Relaxed structures: Os(0001) on Ta2C(01−11) (anti-CdI2 structure)

The metal film is strained to fit the substrate, and the learned potential PET-MAD placed it. DFT then relaxed the substrate's upper half and the film's two nearest planes, with the rest of the film rigid.

The substrate's slab alone (12 C and 24 Ta atoms), relaxed in r2SCAN+rVV10:
36
Lattice="-4.6542 -5.6171 0 4.6542 -5.6171 0 0 0 27.1114" pbc="T T F"
C 0 -8.689 5.5
C -1.551 -3.072 5.5
C 1.552 -3.072 5.5
Ta -3.102 -4.563 5.564
Ta 0 -4.563 5.564
Ta 3.103 -4.563 5.564
Ta -1.551 -7.21 5.847
Ta 1.551 -7.21 5.847
Ta 0 -1.593 5.847
Ta 0 -8.91 7.819
Ta -1.552 -3.292 7.819
Ta 1.551 -3.292 7.819
C -1.551 -7.378 7.987
C 1.551 -7.378 7.987
C 0 -1.761 7.987
Ta -3.103 -5.849 8.175
Ta 0 -5.849 8.175
Ta 3.103 -5.849 8.175
Ta -1.551 -7.621 10.16
Ta 1.551 -7.621 10.16
Ta 0 -2.004 10.16
C -3.103 -6.092 10.347
C 0 -6.092 10.347
C 3.103 -6.092 10.347
Ta 0 -10.178 10.515
Ta -1.551 -4.561 10.515
Ta 1.552 -4.561 10.515
Ta -3.103 -6.261 12.488
Ta 0 -6.261 12.488
Ta 3.103 -6.261 12.488
C 0 -10.399 12.835
Ta -1.552 -8.907 12.77
Ta 1.551 -8.907 12.77
C -1.551 -4.781 12.835
C 1.551 -4.781 12.835
Ta 0 -3.29 12.77

The strained film alone (32 Os atoms), relaxed in r2SCAN+rVV10:
32
Lattice="-4.6542 -5.6171 0 4.6542 -5.6171 0 0 0 27.1114" pbc="T T F"
Os 0.521 -7.89 15.144
Os -1.805 -6.488 15.144
Os 2.849 -6.488 15.144
Os -4.133 -5.082 15.142
Os 0.522 -5.077 15.143
Os -1.806 -3.68 15.144
Os 2.849 -3.68 15.144
Os 0.521 -2.274 15.145
Os 1.285 -9.297 17.226
Os -1.042 -7.893 17.227
Os -3.369 -6.488 17.226
Os 1.285 -6.487 17.226
Os -1.042 -5.084 17.226
Os 3.612 -5.085 17.226
Os 1.285 -3.68 17.227
Os -1.042 -2.276 17.227
Os 0.524 -7.894 19.364
Os -1.803 -6.49 19.364
Os 2.852 -6.49 19.364
Os -4.13 -5.085 19.364
Os 0.524 -5.085 19.364
Os -1.803 -3.681 19.364
Os 2.852 -3.681 19.364
Os 0.524 -2.277 19.364
Os 1.3 -9.298 21.52
Os -1.027 -7.894 21.52
Os -3.354 -6.49 21.52
Os 1.3 -6.49 21.52
Os -1.027 -5.085 21.52
Os 3.627 -5.085 21.52
Os 1.3 -3.681 21.52
Os -1.027 -2.277 21.52
